Relaxed structures: I4/mmm In(101) on Fddd Ag2SO4(001)

3 cells of In(101) on 1 of Ag2SO4(001), with [13-1] along [100]; the film is strained by +1.9% and +0.6% in the plane and −2.0% along its normal. The learned potential PET-MAD placed the film on the substrate, for up to three pairs of terminations. DFT then relaxed up to 6 Å on each side of the interface, with the rest of the substrate held and the rest of the film rigid, and the same atoms of each slab alone.

The interface (Ag12In15O24S6), relaxed in r2SCAN+rVV10:
57
Lattice="5.7743 0 0 -2.8872 5.0776 0 0 0 43.2" pbc="T T F"
O 2.289 1.649 6.514
O 0.593 3.422 6.516
S 1.444 2.54 7.345
Ag 4.267 0.809 7.444
Ag -1.372 4.308 7.438
O 0.576 1.674 8.219
O 2.321 3.407 8.207
O 3.74 0.867 9.806
O -0.854 4.212 9.806
Ag 0.043 1.814 10.59
Ag 2.838 3.274 10.582
S 2.887 0 10.659
O 2.043 0.868 11.519
O 0.844 4.21 11.519
O -0.6 1.671 12.957
O 3.487 3.407 12.957
Ag 1.444 0.698 13.815
S -1.444 2.539 13.815
Ag 1.444 4.38 13.815
O 3.487 1.671 14.674
O -0.6 3.407 14.674
O 0.844 0.868 16.111
O 2.043 4.21 16.111
S 0 0 16.97
Ag 2.887 1.841 16.97
Ag 0 3.237 16.97
O 4.93 0.868 17.828
O -2.043 4.21 17.828
O 2.157 1.664 19.375
O 0.521 3.436 19.41
Ag 4.288 0.677 20.038
Ag -1.714 4.348 20.078
S 1.326 2.519 20.278
O 0.441 1.661 21.107
O 2.187 3.32 21.19
O 3.672 0.8 22.267
O -0.995 4.174 22.259
S -0.143 5.061 23.062
Ag -0.362 1.738 23.688
Ag 2.946 3.28 23.679
O 1.89 0.911 23.872
O 0.637 4.189 24.006
In 1.888 4.947 25.984
In -1.208 3.104 26.066
In 1.788 1.527 26.244
In 0.715 3.872 28.756
In 3.642 2.182 28.917
In 0.72 0.467 29.024
In 2.871 0.605 31.613
In -0.016 2.297 31.613
In 2.871 3.99 31.613
In 4.81 0.631 34.183
In 1.923 2.324 34.183
In -0.964 4.016 34.183
In 0.977 0.639 36.858
In 3.865 2.332 36.858
In 0.977 4.024 36.858

The strained slab of I4/mmm In(101) alone (In15), relaxed in r2SCAN+rVV10:
15
Lattice="5.7743 0 0 -2.8872 5.0776 0 0 0 24" pbc="T T F"
In 4.563 0.529 6.694
In 1.676 2.222 6.694
In -1.211 3.914 6.694
In 0.713 0.538 9.396
In 3.6 2.23 9.396
In 0.713 3.923 9.396
In 2.662 0.556 11.986
In -0.225 2.248 11.986
In 2.662 3.941 11.986
In 4.602 0.582 14.556
In 1.715 2.275 14.556
In -1.173 3.967 14.556
In 0.769 0.59 17.231
In 3.656 2.283 17.231
In 0.769 3.975 17.231
